Relaxed crystal structures

CaZn(CO3)2 (R-3), relaxed in r2SCAN:
{"group": "R-3", "cell": {"a": 4.81, "c": 16.013}, "sites": [["Ca", "3a", 0, 0, 0], ["Zn", "3b", 0, 0, 0.5], ["C", "6c", 0, 0, 0.2424], ["O", "18f", 0.0275, 0.28, 0.2438]]}

BaCaTi2O6 (Amm2), relaxed in r2SCAN:
{"group": "Amm2", "cell": {"a": 7.795, "b": 5.58, "c": 5.634}, "sites": [["Ba", "2a", 0, 0, 0], ["Ca", "2b", 0.5, 0, 0.041], ["Ti", "4c", 0.2581, 0, 0.5137], ["O", "2a", 0, 0, 0.4882], ["O", "2b", 0.5, 0, 0.469], ["O", "8f", 0.2634, 0.2504, 0.2311]]}
